Relaxed crystal structures

CuGa3Cr8Se16 (P-4m2), relaxed in r2SCAN:
{"group": "P-4m2", "cell": {"a": 7.488, "c": 10.545}, "sites": [["Cu", "1a", 0, 0, 0], ["Ga", "1c", 0.5, 0.5, 0.5], ["Ga", "2g", 0, 0.5, 0.2478], ["Cr", "4j", 0.2503, 0, 0.3715], ["Cr", "4k", 0.2424, 0.5, 0.8742], ["Se", "4j", 0.2321, 0, 0.6164], ["Se", "4j", 0.2664, 0, 0.1324], ["Se", "4k", 0.2313, 0.5, 0.6333], ["Se", "4k", 0.2697, 0.5, 0.1157]]}

Cr3TaSe8 (P63/mmc), relaxed in r2SCAN:
{"group": "P6_3/mmc", "cell": {"a": 6.777, "c": 13.403}, "sites": [["Ta", "2d", "1/3", "2/3", 0.75], ["Cr", "6h", 0.1641, 0.3282, 0.25], ["Se", "4f", "1/3", "2/3", 0.1362], ["Se", "12k", 0.8366, 0.6732, 0.1303]]}

Cr3VS8 (P63/mmc), relaxed in r2SCAN:
{"group": "P6_3/mmc", "cell": {"a": 6.298, "c": 12.607}, "sites": [["V", "2d", "1/3", "2/3", 0.75], ["Cr", "6h", 0.1652, 0.3304, 0.25], ["S", "4f", "1/3", "2/3", 0.136], ["S", "12k", 0.8333, 0.6666, 0.1341]]}

CrTa2S2 (I4/mmm), relaxed in r2SCAN:
{"group": "I4/mmm", "cell": {"a": 3.249, "c": 16.032}, "sites": [["Cr", "2a", 0, 0, 0], ["Ta", "4e", 0, 0, 0.4115], ["S", "4e", 0, 0, 0.1564]]}

Ta3S2 (I4/mmm), relaxed in r2SCAN:
{"group": "I4/mmm", "cell": {"a": 3.317, "c": 16.419}, "sites": [["Ta", "2a", 0, 0, 0], ["Ta", "4e", 0, 0, 0.4019], ["S", "4e", 0, 0, 0.1618]]}

Cr2V3S4 (Cm), relaxed in r2SCAN:
{"group": "Cm", "cell": {"a": 12.887, "b": 3.5, "c": 9.033, "beta": 135.1}, "sites": [["Cr", "2a", 0, 0, 0], ["Cr", "2a", 0.3801, 0, 0.085], ["V", "2a", 0.3033, 0, 0.6825], ["V", "2a", 0.617, 0, 0.9212], ["V", "2a", 0.6969, 0, 0.3185], ["S", "2a", 0.2602, 0, 0.1954], ["S", "2a", 0.0661, 0, 0.3298], ["S", "2a", 0.7381, 0, 0.8003], ["S", "2a", 0.9334, 0, 0.6662]]}

CrTi2Te2 (I4/mmm), relaxed in r2SCAN:
{"group": "I4/mmm", "cell": {"a": 3.559, "c": 17.689}, "sites": [["Cr", "2a", 0, 0, 0], ["Ti", "4e", 0, 0, 0.42], ["Te", "4e", 0, 0, 0.1553]]}

Ti3Te2 (I4/mmm), relaxed in r2SCAN:
{"group": "I4/mmm", "cell": {"a": 3.539, "c": 18.27}, "sites": [["Ti", "2a", 0, 0, 0], ["Ti", "4e", 0, 0, 0.4166], ["Te", "4e", 0, 0, 0.1553]]}

Cr4VWS12 (Amm2), relaxed in r2SCAN:
{"group": "Amm2", "cell": {"a": 12.649, "b": 9.492, "c": 5.478}, "sites": [["W", "2a", 0, 0, -0.0015], ["Cr", "4d", 0, 0.3334, -0.0015], ["S", "4c", 0.1174, 0, 0.3377], ["S", "8f", 0.1173, 0.3304, 0.3289], ["V", "2b", 0.5, 0, 0.3344], ["Cr", "4e", 0.5, 0.3336, 0.3354], ["S", "4c", 0.3847, 0, 0], ["S", "8f", 0.3851, 0.333, 0.0003]]}

Cr3TaS8 (P-6m2), relaxed in r2SCAN:
{"group": "P-6m2", "cell": {"a": 3.207, "c": 25.225}, "sites": [["Ta", "1c", "1/3", "2/3", 0], ["Cr", "2i", "2/3", "1/3", 0.252], ["Cr", "1d", "1/3", "2/3", 0.5], ["S", "2i", "2/3", "1/3", 0.0632], ["S", "2h", "1/3", "2/3", 0.1951], ["S", "2h", "1/3", "2/3", 0.3089], ["S", "2i", "2/3", "1/3", 0.4431]]}

CrTiTaS2 (I4mm), relaxed in r2SCAN:
{"group": "I4mm", "cell": {"a": 3.217, "c": 15.888}, "sites": [["Cr", "2a", 0, 0, 0], ["Ta", "2a", 0, 0, 0.5905], ["Ti", "2a", 0, 0, 0.407], ["S", "2a", 0, 0, 0.1591], ["S", "2a", 0, 0, 0.8475]]}
